Relaxed structures from a DFT study of a Si vacancy near the interface of SiO2 on the polar faces of 4H-SiC

They can include metastable forms and reference structures, such as a clean host or a free molecule. Learned potentials proposed many of the starting structures, and made any amorphous part.

A periodic cell (C91H8O63Si119, net moment 2 μB), relaxed in r2SCAN:
281
Lattice="11.0972 0 0 -0.4268 11.089 0 -0.8096 0.6209 25.9901" pbc="T T T"
C 4.063 4.63 0.496
C 4.933 1.63 0.64
C 3.173 7.619 0.612
C 7.962 1.036 0.726
C 1.888 2.381 0.742
C 0.974 5.295 0.71
C 6.156 6.857 0.685
C 8.278 9.022 0.69
C 2.319 10.556 0.744
C 10.851 0.105 0.752
C 10.015 3.047 0.773
C 7.034 3.884 0.77
C 9.184 6.061 0.8
C 0.184 8.285 0.788
C 5.303 9.811 0.771
Si 3.627 2.894 1.224
Si 2.755 5.848 1.158
Si 6.597 2.169 1.341
Si 5.739 5.125 1.284
Si 7.85 7.314 1.334
Si 4.877 8.079 1.321
Si 1.898 8.812 1.325
Si 7.033 10.315 1.257
Si 1.462 0.661 1.36
Si 0.607 3.575 1.371
Si 8.739 4.313 1.381
Si -0.222 6.578 1.415
Si 9.985 9.493 1.366
Si 4.034 11.038 1.353
Si 9.635 1.361 1.482
C 2.752 5.839 3.116
C 1.47 0.672 3.236
C 6.597 2.145 3.23
C 3.622 2.895 3.154
C 5.729 5.106 3.187
C 7.868 7.313 3.211
C 4.878 8.067 3.207
C 1.908 8.797 3.209
C 7.035 10.303 3.177
C 4.035 11.031 3.234
C 9.607 1.383 3.317
C 0.621 3.606 3.252
C 8.737 4.352 3.256
C -0.215 6.564 3.264
C 10.005 9.513 3.264
Si 3.184 1.176 3.848
Si 5.312 3.382 3.835
Si 2.342 4.122 3.812
Si 7.438 5.591 3.846
Si 4.449 6.336 3.815
Si 1.496 7.07 3.838
Si 6.591 8.565 3.825
Si 6.174 0.421 3.854
Si 0.213 1.892 3.909
Si 8.303 2.626 3.884
Si 10.448 4.843 3.882
Si 9.577 7.789 3.864
Si 3.604 9.301 3.855
Si 0.629 10.028 3.858
Si 8.732 10.741 3.885
C 5.316 3.376 5.739
C 2.346 4.124 5.729
C 7.431 5.586 5.742
C 4.453 6.337 5.723
C 1.496 7.069 5.739
C 9.528 7.617 5.694
C 6.581 8.558 5.73
C 0.81 10.091 5.698
C 8.61 10.859 5.731
C 6.166 0.412 5.751
C 3.192 1.183 5.755
C 0.206 1.903 5.788
C 8.301 2.631 5.768
C 10.448 4.844 5.765
C 3.612 9.297 5.754
Si 1.482 0.685 6.412
Si 9.6 1.4 6.404
Si 6.59 2.133 6.377
Si 3.618 2.896 6.385
Si 0.646 3.63 6.381
Si 8.73 4.366 6.371
Si 5.725 5.105 6.36
Si 2.764 5.841 6.379
Si -0.202 6.58 6.379
Si 7.846 7.327 6.372
Si 4.881 8.058 6.371
Si 1.907 8.782 6.397
Si 7.004 10.256 6.413
Si 4.03 11.022 6.388
C 5.724 5.113 8.246
C 7.855 7.335 8.244
C 1.478 0.679 8.297
C 9.577 1.403 8.268
C 6.581 2.128 8.262
C 3.614 2.889 8.287
C 0.644 3.633 8.262
C 8.73 4.365 8.251
C 2.758 5.843 8.281
C -0.212 6.584 8.251
C 4.883 8.064 8.269
C 1.907 8.797 8.283
C 7.003 10.281 8.296
C 4.029 11.023 8.288
C 10 9.548 8.49
Si 6.992 3.861 8.842
Si 9.16 6.122 8.833
Si 7.873 0.921 8.922
Si 4.881 1.654 8.942
Si 1.911 2.408 8.932
Si 10.038 3.118 8.86
Si 4.033 4.611 8.923
Si 1.053 5.35 8.917
Si 6.159 6.832 8.897
Si 3.187 7.566 8.923
Si 0.204 8.297 8.901
Si 8.274 9.046 8.913
Si 5.299 9.786 8.93
Si 2.325 10.527 8.92
Si -0.663 11.29 8.921
C 10.048 3.105 10.722
C 6.982 3.853 10.695
C 9.158 6.127 10.684
C 7.876 0.927 10.835
C 1.906 2.416 10.839
C 4.035 4.614 10.832
C 1.049 5.348 10.828
C 6.161 6.833 10.795
C 3.19 7.572 10.83
C 0.194 8.297 10.807
C 8.281 9.048 10.82
C 5.302 9.788 10.835
C 2.322 10.529 10.811
C -0.669 11.291 10.823
C 4.877 1.655 10.874
Si 8.728 4.362 11.117
Si 1.471 0.683 11.425
Si 5.768 5.096 11.402
Si -0.261 6.565 11.411
Si 7.875 7.302 11.406
Si 1.895 8.804 11.432
Si 10.008 9.55 11.404
Si 9.583 1.436 11.469
Si 6.603 2.168 11.461
Si 3.599 2.906 11.51
Si 0.601 3.628 11.469
Si 2.761 5.848 11.467
Si 4.898 8.064 11.476
Si 7.012 10.285 11.456
Si 4.016 11.003 11.489
C 8.734 4.345 12.842
C 1.475 0.683 13.282
C 5.811 5.085 13.284
C -0.289 6.539 13.315
C 7.896 7.275 13.303
C 1.875 8.802 13.308
C 10.012 9.565 13.279
C 7.015 10.286 13.345
C 9.579 1.46 13.448
C 6.615 2.181 13.396
C 0.561 3.631 13.424
C 2.779 5.864 13.374
C 4.915 8.059 13.42
C 4.015 10.985 13.412
C 3.58 2.925 13.474
Si 7.631 5.443 13.818
Si 8.351 2.885 13.9
Si 10.191 4.798 13.87
Si 4.55 6.303 13.939
Si 1.417 7.078 13.912
Si 9.592 7.822 13.866
Si 0.613 10.051 13.902
Si 8.725 10.783 13.947
Si 6.164 0.433 13.979
Si 3.161 1.152 13.978
Si 0.222 1.88 14.009
Si 5.344 3.417 13.978
Si 6.658 8.532 13.982
Si 3.553 9.221 14.047
Si 2.244 4.2 14.057
C 8.714 4.413 15.168
H 1.257 7.152 15.36
O 9.534 7.955 15.498
O 0.669 10.219 15.55
O 6.047 0.437 15.595
O 2.958 1.033 15.611
O 5.506 3.627 15.611
O 4.786 6.167 15.57
O 6.984 8.572 15.616
O 8.73 10.528 15.581
O 0.429 1.667 15.672
O 1.991 4.483 15.675
O 3.323 8.947 15.665
Si 8.483 9.017 16.15
Si 1.531 0.552 16.238
H 8.694 4.453 16.253
Si 5.181 4.916 16.538
H 10.396 1.754 17.103
Si 2.394 5.134 17.113
O 2.437 6.751 17.11
Si 3.076 8.247 17.124
Si 6.216 0.75 17.156
O 7.441 1.789 17.319
O 3.875 4.571 17.427
O 6.272 5.284 17.667
O 8.752 8.969 17.718
O 4.879 1.455 17.759
O 4.541 8.177 17.793
O 1.224 11.51 17.839
O 6.078 10.408 17.875
O 10.008 1.529 17.961
O 2.09 9.109 18.078
O 1.493 4.58 18.338
Si 8.599 2.156 18.388
O 8.719 3.778 18.52
Si 5.575 9.067 18.644
O 8.947 6.486 18.702
Si 8.387 7.991 18.949
Si 1.475 10.329 18.95
O 6.775 8.067 19.056
Si 4.553 2.216 19.157
O 2.989 2.6 19.288
Si 5.881 5.041 19.264
O 5.487 3.485 19.423
Si 8.701 5.081 19.487
O 0.058 10.018 19.65
Si 1.878 3.701 19.66
H 4.831 5.936 19.738
O 8.148 1.456 19.778
O 4.843 9.554 19.985
O 7.228 5.234 20.144
O 0.524 2.994 20.203
O 2.498 10.672 20.181
O 4.965 1.164 20.305
O 9.043 8.589 20.286
O 9.803 4.873 20.643
Si 4.052 10.765 20.68
Si 10.087 9.697 20.82
O 2.432 4.652 20.882
Si 8.662 1.171 21.278
Si -0.52 3.605 21.297
O 9.25 10.993 21.31
O 9.513 2.482 21.728
O 1.052 6.704 21.747
O -0.23 9.034 22.076
O 7.347 0.931 22.211
Si 1.649 5.253 22.175
O 4.517 10.663 22.23
O 0.406 4.224 22.498
Si 0.193 7.641 22.752
Si 5.621 11.521 23.069
O 9.964 6.797 23.192
O 2.53 5.517 23.507
O 5.222 1.57 23.832
O 1.14 7.915 24.043
O 8.834 4.456 24.087
O 4.104 3.698 24.215
O 9.768 2.029 24.311
O 5.083 5.985 24.301
O 3.937 8.177 24.253
O 6.679 8.243 24.269
O 2.389 10.112 24.322
O 8.711 10.371 24.321
O 6.162 10.65 24.306
O 0.001 11.233 24.322
O 2.622 1.58 24.357
Si 9.592 5.873 24.459
Si 3.68 5.175 24.601
Si 4.074 2.203 24.746
Si 5.321 7.509 24.808
Si 2.444 8.557 24.754
Si 7.319 9.666 24.828
Si 1.501 11.315 24.892
Si 9.634 11.621 24.877
Si 8.799 3.12 25.036
O 7.446 2.139 25.317
O -0.09 5.657 25.27
O 8.55 6.757 25.341
H 1 3.022 25.636
H 6.256 4.492 25.665
H -0.652 8.866 25.682
H 4.457 10.443 25.669

A periodic cell (C91H8O63Si119, charge -2, net moment 2 μB), relaxed in r2SCAN:
281
Lattice="11.0972 0 0 -0.4268 11.089 0 -0.8096 0.6209 25.9901" pbc="T T T"
C 4.067 4.633 0.502
C 4.937 1.632 0.645
C 3.176 7.622 0.616
C 7.965 1.04 0.731
C 1.892 2.385 0.743
C 0.977 5.3 0.717
C 6.16 6.861 0.69
C 8.279 9.027 0.689
C 2.32 10.559 0.748
C 10.853 0.111 0.75
C 10.019 3.054 0.772
C 7.038 3.888 0.776
C 9.186 6.066 0.807
C 0.185 8.289 0.785
C 5.304 9.814 0.774
Si 3.628 2.895 1.241
Si 2.758 5.852 1.175
Si 5.745 5.129 1.3
Si 4.88 8.084 1.337
Si 1.897 8.814 1.343
Si 7.034 10.317 1.273
Si 1.462 0.665 1.377
Si 6.603 2.173 1.355
Si 0.612 3.579 1.384
Si 8.743 4.319 1.396
Si -0.218 6.586 1.427
Si 7.857 7.322 1.35
Si 9.988 9.498 1.382
Si 4.034 11.038 1.369
Si 9.639 1.365 1.492
C 2.758 5.84 3.12
C 1.468 0.676 3.235
C 6.601 2.148 3.236
C 3.626 2.896 3.159
C 5.736 5.111 3.193
C 7.877 7.321 3.218
C 4.882 8.07 3.213
C 1.91 8.796 3.208
C 7.037 10.308 3.177
C 4.034 11.033 3.24
C 9.61 1.39 3.314
C 0.624 3.611 3.255
C 8.742 4.357 3.262
C -0.211 6.571 3.268
C 10.009 9.522 3.252
Si 5.315 3.385 3.847
Si 2.346 4.124 3.822
Si 4.454 6.341 3.826
Si 1.499 7.077 3.848
Si 6.599 8.571 3.838
Si 6.175 0.421 3.868
Si 3.177 1.172 3.867
Si 0.216 1.89 3.918
Si 8.31 2.628 3.898
Si 10.454 4.851 3.896
Si 7.447 5.601 3.861
Si 9.592 7.811 3.887
Si 3.599 9.302 3.876
Si 0.635 10.03 3.918
Si 8.741 10.744 3.903
C 5.321 3.384 5.744
C 2.351 4.127 5.732
C 4.46 6.34 5.728
C 1.505 7.072 5.74
C 9.547 7.63 5.703
C 6.596 8.561 5.736
C 0.771 10.071 5.697
C 8.598 10.874 5.719
C 6.159 0.415 5.758
C 3.192 1.195 5.763
C 0.21 1.898 5.788
C 8.304 2.645 5.775
C 10.458 4.844 5.772
C 7.436 5.598 5.75
C 3.629 9.287 5.764
Si 1.469 0.622 6.383
Si 9.599 1.385 6.395
Si 6.594 2.134 6.375
Si 3.62 2.893 6.383
Si 0.647 3.619 6.379
Si 8.735 4.372 6.373
Si 5.734 5.11 6.361
Si 2.764 5.849 6.377
Si -0.201 6.596 6.38
Si 7.874 7.342 6.378
Si 4.894 8.067 6.372
Si 1.875 8.827 6.371
Si 7.022 10.268 6.41
Si 4.023 11.022 6.384
C 5.725 5.112 8.249
C 1.473 0.667 8.29
C 9.578 1.395 8.267
C 6.582 2.128 8.264
C 3.612 2.888 8.289
C 0.646 3.628 8.262
C 8.733 4.363 8.256
C 2.759 5.843 8.282
C -0.21 6.583 8.255
C 7.857 7.333 8.252
C 4.885 8.062 8.273
C 1.9 8.798 8.278
C 7.006 10.278 8.299
C 4.027 11.02 8.29
C 9.989 9.532 8.429
Si 6.995 3.86 8.837
Si 9.164 6.126 8.829
Si 7.879 0.912 8.911
Si 4.88 1.649 8.931
Si 1.903 2.387 8.915
Si 10.039 3.103 8.851
Si 4.031 4.61 8.915
Si 1.048 5.352 8.908
Si 6.167 6.835 8.892
Si 3.176 7.576 8.908
Si 0.161 8.335 8.877
Si 8.326 9.058 8.898
Si 5.306 9.786 8.921
Si 2.314 10.52 8.907
Si -0.678 11.222 8.885
C 10.047 3.103 10.72
C 6.983 3.85 10.696
C 9.159 6.126 10.688
C 7.876 0.922 10.835
C 1.906 2.41 10.835
C 4.035 4.61 10.831
C 1.051 5.341 10.827
C 6.16 6.827 10.798
C 3.19 7.568 10.828
C 0.203 8.283 10.81
C 8.264 9.04 10.828
C 5.299 9.786 10.835
C 2.318 10.525 10.811
C -0.669 11.295 10.818
C 4.877 1.651 10.872
Si 8.732 4.362 11.109
Si 1.461 0.677 11.413
Si 6.605 2.162 11.449
Si 5.768 5.093 11.393
Si -0.255 6.569 11.401
Si 7.874 7.307 11.399
Si 1.887 8.796 11.421
Si 10.006 9.544 11.363
Si 7.013 10.274 11.448
Si 9.59 1.427 11.451
Si 3.596 2.9 11.495
Si 0.603 3.622 11.454
Si 2.76 5.846 11.453
Si 4.896 8.061 11.463
Si 4.011 10.997 11.476
C 8.733 4.341 12.839
C 1.475 0.679 13.283
C 5.81 5.08 13.285
C -0.289 6.532 13.317
C 7.895 7.269 13.308
C 1.877 8.799 13.309
C 10.011 9.56 13.269
C 7.013 10.284 13.349
C 9.577 1.456 13.448
C 6.614 2.178 13.394
C 0.561 3.626 13.423
C 2.779 5.859 13.371
C 4.914 8.056 13.421
C 4.015 10.983 13.411
C 3.579 2.921 13.472
Si 7.633 5.44 13.813
Si 8.352 2.878 13.891
Si 10.191 4.795 13.863
Si 4.548 6.3 13.929
Si 1.416 7.075 13.903
Si 9.594 7.82 13.854
Si 0.609 10.044 13.89
Si 8.728 10.779 13.933
Si 6.164 0.43 13.968
Si 3.159 1.147 13.969
Si 0.219 1.874 13.999
Si 5.342 3.411 13.966
Si 2.244 4.194 14.044
Si 6.658 8.529 13.975
Si 3.552 9.22 14.036
C 8.713 4.403 15.165
H 1.265 7.144 15.354
O 9.537 7.952 15.495
O 0.669 10.211 15.548
O 6.044 0.439 15.593
O 2.959 1.032 15.61
O 5.5 3.618 15.61
O 4.778 6.163 15.57
O 6.982 8.57 15.62
O 8.732 10.528 15.578
O 0.424 1.662 15.673
O 2.002 4.476 15.675
O 3.33 8.951 15.668
Si 8.485 9.015 16.134
Si 1.53 0.546 16.223
H 8.693 4.443 16.251
Si 5.18 4.911 16.525
Si 6.21 0.756 17.146
H 10.387 1.731 17.075
Si 2.401 5.132 17.103
O 2.442 6.749 17.121
Si 3.078 8.246 17.114
O 7.435 1.794 17.326
O 3.882 4.572 17.435
O 6.273 5.278 17.661
O 8.752 8.969 17.709
O 4.876 1.465 17.755
O 4.539 8.178 17.799
O 1.225 11.506 17.832
O 10.009 1.537 17.947
O 6.069 10.419 17.882
O 2.093 9.102 18.081
O 1.498 4.583 18.335
Si 8.601 2.155 18.383
O 8.718 3.777 18.531
Si 5.573 9.073 18.641
O 8.945 6.487 18.705
Si 8.388 7.997 18.939
Si 1.478 10.329 18.941
O 6.776 8.075 19.055
Si 4.55 2.22 19.153
O 2.986 2.601 19.293
Si 5.876 5.043 19.253
O 5.481 3.489 19.431
Si 8.696 5.083 19.49
Si 1.877 3.708 19.658
H 4.83 5.942 19.728
O 0.063 10.02 19.651
O 8.159 1.45 19.774
O 4.845 9.554 19.988
O 7.22 5.238 20.139
O 0.519 3.005 20.197
O 2.501 10.675 20.174
O 4.966 1.165 20.297
O 9.046 8.592 20.277
O 9.796 4.878 20.65
Si 4.054 10.768 20.68
Si 10.092 9.695 20.82
O 2.433 4.654 20.882
Si 8.664 1.169 21.279
Si -0.521 3.611 21.299
O 9.254 10.991 21.307
O 9.515 2.482 21.72
O 1.049 6.699 21.749
O -0.228 9.025 22.072
O 7.342 0.934 22.201
Si 1.654 5.253 22.184
O 4.518 10.671 22.227
O 0.411 4.221 22.496
Si 0.196 7.637 22.763
Si 5.621 11.528 23.076
O 9.965 6.796 23.196
O 2.537 5.515 23.508
O 5.219 1.582 23.823
O 1.152 7.915 24.038
O 8.847 4.454 24.079
O 4.1 3.7 24.216
O 9.764 2.029 24.305
O 5.08 5.992 24.3
O 3.94 8.184 24.253
O 6.675 8.252 24.265
O 2.381 10.112 24.32
O 8.708 10.38 24.315
O 6.165 10.654 24.299
O 0.003 11.243 24.32
O 2.63 1.576 24.355
Si 9.592 5.873 24.472
Si 3.683 5.177 24.62
Si 4.075 2.207 24.76
Si 5.323 7.514 24.821
Si 2.449 8.561 24.77
Si 7.321 9.671 24.838
Si 1.501 11.317 24.907
Si 9.636 11.625 24.888
Si 8.804 3.122 25.045
O 7.446 2.147 25.315
O -0.085 5.672 25.27
O 8.538 6.749 25.341
H 1.006 3.029 25.639
H 6.262 4.495 25.672
H -0.648 8.869 25.68
H 4.454 10.445 25.672

A periodic cell (C91H8O63Si119), relaxed in r2SCAN:
281
Lattice="11.0972 0 0 -0.4268 11.089 0 -0.8096 0.6209 25.9901" pbc="T T T"
C 4.014 4.607 0.504
C 3.125 7.604 0.638
C 4.902 1.609 0.652
C 6.102 6.832 0.68
C 8.24 8.992 0.709
C 10.815 0.058 0.806
C 7.935 1.01 0.751
C 1.847 2.341 0.783
C 9.986 3.008 0.806
C 6.998 3.86 0.772
C 0.929 5.277 0.761
C 9.142 6.035 0.811
C 0.144 8.254 0.839
C 5.282 9.794 0.797
C 2.288 10.532 0.781
Si 3.589 2.868 1.238
Si 2.712 5.832 1.181
Si 5.694 5.099 1.28
Si 7.797 7.281 1.323
Si 4.837 8.062 1.327
Si 7.016 10.294 1.291
Si 1.425 0.619 1.417
Si 6.568 2.146 1.35
Si 0.573 3.547 1.401
Si 8.706 4.281 1.385
Si 1.853 8.797 1.37
Si 9.938 9.442 1.428
Si 4.009 11.019 1.373
Si 9.604 1.321 1.527
Si -0.283 6.562 1.478
C 2.704 5.83 3.134
C 6.573 2.124 3.237
C 3.586 2.871 3.167
C 5.676 5.075 3.179
C 7.775 7.265 3.175
C 4.828 8.056 3.21
C 7.033 10.287 3.218
C 1.433 0.622 3.302
C 0.591 3.585 3.277
C 8.708 4.318 3.255
C 1.854 8.796 3.268
C 9.95 9.434 3.332
C 4.017 11.017 3.251
C 9.584 1.337 3.368
C -0.295 6.556 3.351
Si 5.281 3.356 3.838
Si 2.315 4.109 3.826
Si 7.387 5.543 3.818
Si 4.414 6.324 3.816
Si 6.543 8.55 3.811
Si 6.165 0.403 3.867
Si 3.161 1.152 3.869
Si 0.193 1.874 3.942
Si 8.282 2.595 3.895
Si 10.412 4.817 3.902
Si 1.447 7.063 3.866
Si 3.567 9.294 3.87
Si 9.404 7.724 3.983
Si 0.541 9.984 3.962
Si 8.747 10.685 3.977
C 5.317 3.368 5.738
C 2.343 4.132 5.737
C 7.441 5.559 5.704
C 4.45 6.342 5.719
C 6.59 8.559 5.705
C 6.223 0.392 5.757
C 3.197 1.166 5.768
C 0.213 1.912 5.812
C 8.313 2.597 5.774
C 10.43 4.859 5.776
C 1.485 7.095 5.755
C 3.576 9.314 5.76
C 0.461 10.04 5.897
C 8.916 10.618 5.893
Si 7.943 7.321 6.173
Si 5.734 5.108 6.345
Si 1.485 0.685 6.433
Si 9.618 1.369 6.412
Si 6.6 2.125 6.378
Si 3.619 2.894 6.388
Si 0.647 3.644 6.394
Si 8.726 4.342 6.367
Si 2.763 5.852 6.386
Si -0.171 6.567 6.415
Si 4.878 8.069 6.359
Si 1.863 8.827 6.413
Si 7.092 10.239 6.406
Si 4.062 11.022 6.392
C 10.156 9.873 6.582
C 7.945 7.365 8.11
C 10.072 9.625 8.115
C 8.748 4.374 8.24
C 5.755 5.131 8.225
C 4.911 8.082 8.247
C 1.511 0.709 8.31
C 9.6 1.418 8.271
C 6.601 2.14 8.258
C 3.637 2.908 8.286
C 0.663 3.657 8.267
C 2.782 5.863 8.278
C -0.184 6.611 8.257
C 1.935 8.819 8.287
C 7.041 10.291 8.281
C 4.061 11.037 8.285
Si 7.014 3.874 8.831
Si 9.186 6.139 8.796
Si 6.218 6.862 8.823
Si 8.365 9.075 8.818
Si -0.204 0.219 8.908
Si 7.898 0.934 8.913
Si 4.905 1.67 8.939
Si 1.936 2.434 8.935
Si 10.058 3.132 8.855
Si 4.062 4.633 8.913
Si 1.082 5.373 8.916
Si 3.215 7.586 8.913
Si 0.21 8.354 8.861
Si 5.338 9.799 8.912
Si 2.358 10.55 8.919
C 9.182 6.144 10.647
C 10.073 3.123 10.713
C 7.007 3.87 10.681
C 6.207 6.86 10.74
C 8.343 9.072 10.739
C 7.902 0.947 10.821
C 1.933 2.441 10.837
C 4.065 4.637 10.82
C 1.076 5.37 10.821
C 3.218 7.591 10.815
C 0.209 8.336 10.759
C 5.336 9.806 10.815
C 2.353 10.552 10.804
C -0.641 11.306 10.8
C 4.903 1.674 10.867
Si 8.753 4.382 11.096
Si 1.498 0.704 11.414
Si 6.629 2.187 11.449
Si 5.801 5.124 11.374
Si -0.238 6.595 11.375
Si 7.915 7.332 11.358
Si 4.932 8.082 11.445
Si 1.917 8.826 11.407
Si 10.039 9.575 11.386
Si 7.054 10.299 11.416
Si 9.61 1.453 11.453
Si 3.627 2.928 11.503
Si 0.625 3.65 11.462
Si 2.789 5.869 11.455
Si 4.048 11.02 11.478
C 8.76 4.369 12.82
C 1.499 0.704 13.27
C 5.838 5.111 13.26
C -0.266 6.565 13.281
C 7.924 7.303 13.26
C 1.896 8.82 13.284
C 10.037 9.586 13.257
C 7.047 10.3 13.311
C 9.604 1.48 13.433
C 6.642 2.202 13.382
C 0.584 3.652 13.413
C 2.804 5.883 13.361
C 4.942 8.076 13.392
C 4.042 11.002 13.4
C 3.606 2.946 13.466
Si 10.216 4.825 13.847
Si 7.658 5.472 13.789
Si 9.616 7.843 13.836
Si 8.377 2.91 13.882
Si 4.575 6.323 13.921
Si 1.438 7.098 13.89
Si 6.684 8.55 13.948
Si 0.638 10.069 13.883
Si 8.75 10.802 13.927
Si 6.193 0.449 13.958
Si 3.186 1.17 13.968
Si 0.245 1.899 13.999
Si 5.371 3.44 13.959
Si 2.267 4.219 14.045
Si 3.576 9.235 14.025
C 8.739 4.446 15.146
H 1.267 7.169 15.336
O 9.554 7.967 15.469
O 0.688 10.232 15.531
O 6.08 0.447 15.575
O 2.975 1.046 15.601
O 5.534 3.651 15.592
O 4.808 6.187 15.552
O 7.004 8.582 15.584
O 3.34 8.952 15.643
O 8.75 10.539 15.56
O 0.444 1.68 15.661
O 2.006 4.496 15.662
Si 8.501 9.025 16.124
Si 1.546 0.564 16.226
H 8.718 4.489 16.232
Si 5.199 4.937 16.521
Si 6.225 0.756 17.14
H 10.401 1.751 17.114
Si 2.408 5.145 17.1
O 2.446 6.761 17.092
Si 3.081 8.258 17.105
O 7.448 1.794 17.318
O 3.892 4.585 17.407
O 4.885 1.46 17.739
O 6.285 5.301 17.656
O 8.764 8.964 17.692
O 1.652 0.428 17.828
O 4.54 8.19 17.784
O 6.084 10.412 17.858
O 10.009 1.521 17.969
O 2.087 9.117 18.054
O 1.508 4.589 18.326
Si 8.601 2.157 18.392
O 8.726 3.779 18.513
Si 5.582 9.074 18.63
O 8.956 6.484 18.691
Si 8.394 7.991 18.925
Si 1.478 10.333 18.938
O 6.782 8.068 19.029
Si 4.56 2.222 19.139
Si 5.886 5.048 19.249
O 2.998 2.612 19.279
O 5.496 3.49 19.401
Si 8.704 5.082 19.479
Si 1.881 3.709 19.652
H 4.833 5.938 19.726
O 0.067 10.024 19.657
O 8.145 1.465 19.785
O 4.864 9.562 19.979
O 7.231 5.24 20.133
O 0.524 2.999 20.189
O 2.511 10.672 20.161
O 4.973 1.169 20.286
O 9.044 8.593 20.262
O 9.798 4.866 20.642
Si 4.062 10.771 20.666
Si 10.083 9.695 20.815
O 2.423 4.66 20.879
Si 8.655 1.169 21.286
Si -0.522 3.597 21.291
O 9.238 10.986 21.307
O 9.52 2.471 21.738
O 1.025 6.7 21.754
O -0.262 9.018 22.081
O 7.339 0.935 22.224
Si 1.631 5.251 22.173
O 4.51 10.672 22.221
O 0.4 4.212 22.495
Si 0.159 7.627 22.762
Si 5.609 11.52 23.076
O 9.941 6.767 23.208
O 2.5 5.515 23.512
O 5.197 1.559 23.846
O 8.821 4.428 24.126
O 1.095 7.908 24.059
O 4.05 3.675 24.222
O 5.045 5.959 24.306
O 3.884 8.147 24.261
O 6.633 8.225 24.283
O 8.682 10.339 24.349
O 6.139 10.637 24.309
O 2.587 1.554 24.382
O 9.752 1.991 24.351
O 2.365 10.097 24.355
O -0.031 11.193 24.367
Si 9.566 5.856 24.484
Si 3.638 5.156 24.609
Si 4.04 2.182 24.758
Si 5.273 7.486 24.81
Si 2.398 8.539 24.777
Si 7.283 9.645 24.845
Si 1.47 11.292 24.929
Si 9.603 11.581 24.923
Si 8.783 3.086 25.069
O 7.429 2.106 25.343
O -0.128 5.657 25.317
O 8.523 6.75 25.355
H 0.948 2.958 25.678
H 6.223 4.464 25.667
H -0.696 8.825 25.734
H 4.456 10.439 25.693
